Relaxed structures from a DFT study of these cases:
- the etch step (*Ge)(*GeCl)(*Si)SiCl + Cl2(g) → (*GeCl)(*Si)SiCl2 + *GeCl (Cl2 breaking the Si-Ge back bond) on Si0.5Ge0.5(100)-(2×1), with one Cl on each dimer atom
- the etch step Cl2(g) → Cl (held as an anion, near the surface but with no covalent bond to it) + Cl (on the site's own Si and its neighbour Ge), with the surface's Si-Ge parted (the first reaction of Cl2 near the Si-Ge back bond of (*Ge)(*GeCl)(*Si)SiCl) on Si0.5Ge0.5(100)-(2×1), with one Cl on each dimer atom

They can include metastable forms and reference structures, such as a clean host or a free molecule. Learned potentials proposed many of the starting structures, and made any amorphous part.

A slab (Cl10Ge28H16Si28), relaxed in r2SCAN+rVV10 with the first 32 atoms held:
82
Lattice="11.0667 0 0 0 11.0667 0 0 0 27.5" pbc="T T F"
H 3.596 0.844 6.008
H 9.13 0.837 6.005
H 4.705 1.918 6.013
H 10.255 1.961 6.027
H 0.814 3.578 6.035
H 6.37 3.603 6.013
H 1.926 4.693 6.019
H 7.489 4.716 6.039
H 9.122 6.337 6.039
H 3.593 6.367 6
H 4.722 7.495 6.027
H 10.248 7.492 6.04
H 0.82 9.111 6.042
H 6.348 9.117 6.04
H 1.931 10.231 6.012
H 7.464 10.232 6.009
Ge 2.767 0 6.954
Ge 8.3 0 6.954
Si 0 2.767 6.954
Ge 5.533 2.767 6.954
Ge 2.767 5.533 6.954
Si 8.3 5.533 6.954
Si 0 8.3 6.954
Si 5.533 8.3 6.954
Si 1.383 1.383 8.337
Ge 6.917 1.383 8.337
Si 4.15 4.15 8.337
Ge 9.683 4.15 8.337
Si 1.383 6.917 8.337
Si 6.917 6.917 8.337
Ge 4.15 9.683 8.337
Ge 9.683 9.683 8.337
Si 2.725 2.805 9.669
Si 0.045 5.514 9.698
Ge 5.537 5.532 9.717
Ge 2.752 8.28 9.736
Si 8.26 8.301 9.682
Si 5.546 11.048 9.71
Ge 0.001 0.044 9.757
Ge 8.331 2.743 9.78
Ge 4.114 1.383 10.987
Ge 9.659 6.899 10.988
Si 1.365 4.126 11.12
Si 6.939 4.164 11.062
Si 1.399 9.702 11.06
Si 9.714 1.4 11.216
Ge 4.166 6.924 11.207
Ge 6.905 9.665 11.157
Ge 5.539 2.773 12.367
Si 8.281 5.542 12.377
Ge 11.052 8.324 12.366
Si 2.769 11.057 12.376
Si 0.034 2.765 12.564
Ge 2.73 5.492 12.587
Si 5.539 8.307 12.63
Ge 8.338 11.06 12.616
Si 1.434 1.297 13.826
Si 4.105 9.768 13.847
Ge 6.834 1.416 13.928
Ge 4.22 4.098 13.93
Ge 9.654 4.227 13.863
Si 6.97 6.848 13.851
Ge 1.296 6.965 13.913
Si 9.775 9.629 13.9
Si 5.014 0.446 15.131
Ge 3.27 2.185 15.112
Ge 7.761 3.326 15.136
Si 6.036 5.094 15.124
Si 10.554 6.035 15.144
Ge 8.815 7.778 15.095
Ge 2.248 8.878 15.091
Si 0.481 10.61 15.085
Cl 11.054 0.069 17.001
Cl 5.542 5.617 17.04
Cl 5.496 10.992 17.048
Cl 2.723 2.71 17.139
Cl 11.031 5.541 17.071
Cl 8.264 8.305 17.12
Cl 2.75 8.376 17.135
Cl 8.287 2.843 17.175
Cl 2.725 5.588 19.484
Cl 2.808 5.511 21.473

A slab (Cl10Ge28H16Si28), relaxed in r2SCAN+rVV10 with the first 32 atoms held:
82
Lattice="11.0667 0 0 0 11.0667 0 0 0 27.5" pbc="T T F"
H 3.596 0.844 6.008
H 9.13 0.837 6.005
H 4.705 1.918 6.013
H 10.255 1.961 6.027
H 0.814 3.578 6.035
H 6.37 3.603 6.013
H 1.926 4.693 6.019
H 7.489 4.716 6.039
H 9.122 6.337 6.039
H 3.593 6.367 6
H 4.722 7.495 6.027
H 10.248 7.492 6.04
H 0.82 9.111 6.042
H 6.348 9.117 6.04
H 1.931 10.231 6.012
H 7.464 10.232 6.009
Ge 2.767 0 6.954
Ge 8.3 0 6.954
Si 0 2.767 6.954
Ge 5.533 2.767 6.954
Ge 2.767 5.533 6.954
Si 8.3 5.533 6.954
Si 0 8.3 6.954
Si 5.533 8.3 6.954
Si 1.383 1.383 8.337
Ge 6.917 1.383 8.337
Si 4.15 4.15 8.337
Ge 9.683 4.15 8.337
Si 1.383 6.917 8.337
Si 6.917 6.917 8.337
Ge 4.15 9.683 8.337
Ge 9.683 9.683 8.337
Si 2.725 2.805 9.668
Si 0.048 5.513 9.697
Ge 5.537 5.532 9.717
Ge 2.754 8.28 9.735
Si 8.259 8.302 9.682
Si 5.546 11.049 9.71
Ge 0.001 0.044 9.756
Ge 8.331 2.743 9.781
Ge 4.115 1.384 10.988
Ge 9.661 6.897 10.985
Si 1.366 4.126 11.121
Si 6.936 4.163 11.064
Si 1.399 9.701 11.056
Si 9.715 1.401 11.217
Ge 4.164 6.921 11.209
Ge 6.905 9.666 11.156
Ge 5.536 2.774 12.373
Si 8.284 5.54 12.372
Ge 11.054 8.321 12.362
Si 2.768 11.055 12.372
Si 0.034 2.767 12.567
Ge 2.729 5.49 12.591
Si 5.539 8.307 12.627
Ge 8.337 11.062 12.614
Si 1.435 1.295 13.822
Si 6.974 6.848 13.84
Si 4.102 9.766 13.842
Ge 6.835 1.418 13.932
Ge 4.22 4.102 13.941
Ge 9.652 4.228 13.864
Ge 1.295 6.965 13.915
Si 9.774 9.628 13.892
Si 5.02 0.434 15.129
Ge 3.275 2.175 15.109
Ge 7.759 3.33 15.14
Si 6.041 5.105 15.124
Si 10.551 6.036 15.145
Ge 8.815 7.78 15.086
Ge 2.248 8.879 15.092
Si 0.481 10.607 15.078
Cl 11.042 0.066 16.991
Cl 5.558 5.682 17.024
Cl 5.504 10.952 17.036
Cl 2.662 2.668 17.137
Cl 11.02 5.54 17.072
Cl 8.266 8.321 17.106
Cl 2.748 8.395 17.139
Cl 8.273 2.853 17.182
Cl 4.979 2.814 19.157
Cl 6.497 3.003 20.45

A slab (Cl10Ge28H16Si28), relaxed in r2SCAN+rVV10 with the first 32 atoms held:
82
Lattice="11.0667 0 0 0 11.0667 0 0 0 27.5" pbc="T T F"
H 3.596 0.844 6.008
H 9.13 0.837 6.005
H 4.705 1.918 6.013
H 10.255 1.961 6.027
H 0.814 3.578 6.035
H 6.37 3.603 6.013
H 1.926 4.693 6.019
H 7.489 4.716 6.039
H 9.122 6.337 6.039
H 3.593 6.367 6
H 4.722 7.495 6.027
H 10.248 7.492 6.04
H 0.82 9.111 6.042
H 6.348 9.117 6.04
H 1.931 10.231 6.012
H 7.464 10.232 6.009
Ge 2.767 0 6.954
Ge 8.3 0 6.954
Si 0 2.767 6.954
Ge 5.533 2.767 6.954
Ge 2.767 5.533 6.954
Si 8.3 5.533 6.954
Si 0 8.3 6.954
Si 5.533 8.3 6.954
Si 1.383 1.383 8.337
Ge 6.917 1.383 8.337
Si 4.15 4.15 8.337
Ge 9.683 4.15 8.337
Si 1.383 6.917 8.337
Si 6.917 6.917 8.337
Ge 4.15 9.683 8.337
Ge 9.683 9.683 8.337
Si 2.725 2.805 9.668
Si 0.048 5.513 9.697
Ge 5.537 5.532 9.717
Ge 2.753 8.279 9.736
Si 8.259 8.302 9.681
Si 5.546 11.049 9.71
Ge 0.001 0.044 9.756
Ge 8.331 2.743 9.781
Ge 4.114 1.383 10.987
Ge 9.661 6.897 10.985
Si 1.366 4.126 11.121
Si 6.937 4.164 11.063
Si 1.398 9.7 11.058
Si 9.715 1.401 11.216
Ge 4.163 6.92 11.209
Ge 6.904 9.666 11.156
Ge 5.536 2.774 12.371
Si 8.283 5.541 12.372
Ge 11.053 8.321 12.365
Si 2.767 11.055 12.372
Si 0.034 2.767 12.566
Ge 2.728 5.491 12.592
Si 5.538 8.306 12.627
Ge 8.337 11.062 12.613
Si 1.435 1.295 13.822
Si 6.974 6.848 13.843
Si 4.1 9.766 13.841
Ge 6.835 1.418 13.928
Ge 4.221 4.101 13.939
Ge 9.653 4.229 13.861
Ge 1.294 6.964 13.918
Si 9.772 9.628 13.894
Si 5.022 0.434 15.124
Ge 3.276 2.174 15.109
Ge 7.761 3.328 15.138
Si 6.041 5.103 15.122
Si 10.55 6.034 15.147
Ge 8.816 7.779 15.092
Ge 2.246 8.88 15.093
Si 0.479 10.608 15.077
Cl 11.045 0.066 16.992
Cl 5.553 5.679 17.021
Cl 5.516 10.948 17.027
Cl 2.668 2.67 17.138
Cl 11.009 5.536 17.076
Cl 8.276 8.314 17.117
Cl 2.745 8.4 17.141
Cl 8.283 2.844 17.175
Cl 5.005 2.79 19.168
Cl 6.545 2.997 20.429

A slab (Cl10Ge28H16Si28), relaxed in r2SCAN+rVV10 with the first 32 atoms held:
82
Lattice="11.0667 0 0 0 11.0667 0 0 0 27.5" pbc="T T F"
H 3.596 0.844 6.008
H 9.13 0.837 6.005
H 4.705 1.918 6.013
H 10.255 1.961 6.027
H 0.814 3.578 6.035
H 6.37 3.603 6.013
H 1.926 4.693 6.019
H 7.489 4.716 6.039
H 9.122 6.337 6.039
H 3.593 6.367 6
H 4.722 7.495 6.027
H 10.248 7.492 6.04
H 0.82 9.111 6.042
H 6.348 9.117 6.04
H 1.931 10.231 6.012
H 7.464 10.232 6.009
Ge 2.767 0 6.954
Ge 8.3 0 6.954
Si 0 2.767 6.954
Ge 5.533 2.767 6.954
Ge 2.767 5.533 6.954
Si 8.3 5.533 6.954
Si 0 8.3 6.954
Si 5.533 8.3 6.954
Si 1.383 1.383 8.337
Ge 6.917 1.383 8.337
Si 4.15 4.15 8.337
Ge 9.683 4.15 8.337
Si 1.383 6.917 8.337
Si 6.917 6.917 8.337
Ge 4.15 9.683 8.337
Ge 9.683 9.683 8.337
Si 2.725 2.805 9.669
Si 0.045 5.514 9.698
Ge 5.537 5.532 9.717
Ge 2.752 8.28 9.736
Si 8.26 8.301 9.682
Si 5.546 11.048 9.71
Ge 0.001 0.044 9.757
Ge 8.331 2.743 9.78
Ge 4.114 1.383 10.987
Ge 9.659 6.899 10.988
Si 1.365 4.126 11.12
Si 6.939 4.164 11.062
Si 1.399 9.702 11.06
Si 9.714 1.4 11.216
Ge 4.166 6.924 11.207
Ge 6.905 9.665 11.157
Ge 5.54 2.773 12.367
Si 8.281 5.542 12.377
Ge 11.052 8.324 12.367
Si 2.769 11.056 12.377
Si 0.034 2.765 12.564
Ge 2.73 5.492 12.587
Si 5.539 8.307 12.63
Ge 8.339 11.06 12.616
Si 1.433 1.297 13.826
Si 4.105 9.768 13.848
Ge 6.834 1.416 13.928
Ge 4.22 4.099 13.929
Ge 9.654 4.228 13.863
Si 6.97 6.848 13.851
Ge 1.297 6.965 13.914
Si 9.775 9.629 13.9
Si 5.014 0.446 15.131
Ge 3.27 2.185 15.111
Ge 7.761 3.326 15.136
Si 6.036 5.094 15.123
Si 10.554 6.035 15.145
Ge 8.815 7.778 15.096
Ge 2.248 8.878 15.091
Si 0.482 10.609 15.085
Cl 11.053 0.07 17.001
Cl 5.542 5.617 17.04
Cl 5.497 10.993 17.049
Cl 2.723 2.71 17.138
Cl 11.031 5.541 17.071
Cl 8.263 8.305 17.12
Cl 2.751 8.377 17.135
Cl 8.287 2.842 17.174
Cl 2.769 5.52 19.487
Cl 2.748 5.553 21.479

A slab (Cl10Ge28H16Si28), relaxed in r2SCAN+rVV10 with the first 32 atoms held:
82
Lattice="11.0667 0 0 0 11.0667 0 0 0 27.5" pbc="T T F"
H 3.596 0.844 6.008
H 9.13 0.837 6.005
H 4.705 1.918 6.013
H 10.255 1.961 6.027
H 0.814 3.578 6.035
H 6.37 3.603 6.013
H 1.926 4.693 6.019
H 7.489 4.716 6.039
H 9.122 6.337 6.039
H 3.593 6.367 6
H 4.722 7.495 6.027
H 10.248 7.492 6.04
H 0.82 9.111 6.042
H 6.348 9.117 6.04
H 1.931 10.231 6.012
H 7.464 10.232 6.009
Ge 2.767 0 6.954
Ge 8.3 0 6.954
Si 0 2.767 6.954
Ge 5.533 2.767 6.954
Ge 2.767 5.533 6.954
Si 8.3 5.533 6.954
Si 0 8.3 6.954
Si 5.533 8.3 6.954
Si 1.383 1.383 8.337
Ge 6.917 1.383 8.337
Si 4.15 4.15 8.337
Ge 9.683 4.15 8.337
Si 1.383 6.917 8.337
Si 6.917 6.917 8.337
Ge 4.15 9.683 8.337
Ge 9.683 9.683 8.337
Si 2.755 2.784 9.644
Si -0.001 5.531 9.666
Ge 5.549 5.532 9.726
Ge 2.779 8.27 9.733
Si 8.248 8.3 9.685
Ge 0.002 0.05 9.752
Ge 8.323 2.75 9.789
Si 5.549 11.046 9.757
Si 1.309 4.082 10.97
Ge 9.635 6.907 11.008
Si 1.44 9.722 11.021
Ge 4.156 1.448 11.06
Si 6.97 4.204 11.098
Si 9.693 1.389 11.213
Ge 4.183 6.907 11.23
Ge 6.885 9.592 11.212
Ge 11.054 8.379 12.296
Ge 2.568 5.488 12.386
Si 2.821 11.038 12.37
Si 0.095 2.733 12.49
Ge 5.574 2.907 12.498
Si 8.319 5.528 12.467
Ge 8.297 11.059 12.611
Si 5.581 8.179 12.773
Si 1.42 1.23 13.784
Ge 9.847 4.236 13.816
Ge 1.299 7.01 13.799
Si 9.786 9.646 13.841
Ge 3.86 4.103 13.864
Si 4.169 9.772 13.861
Ge 6.86 1.45 13.979
Si 7.027 6.674 14.11
Ge 2.289 8.867 15.014
Ge 3.17 2.13 15.137
Si 10.666 6.08 15.147
Ge 8.894 7.831 15.088
Si 0.507 10.542 15.063
Si 5.013 0.487 15.173
Ge 8.212 3.09 15.16
Cl 4.069 5.912 15.187
Si 6.939 4.942 15.946
Cl 9.055 2.208 16.941
Cl 8.311 8.897 16.897
Cl 5.499 3.847 16.967
Cl 0.309 5.543 16.986
Cl 5.409 0.015 17.12
Cl 2.432 2.577 17.11
Cl 2.781 8.384 17.068
Cl 0.226 10.866 17.058
Cl 7.97 5.733 17.529
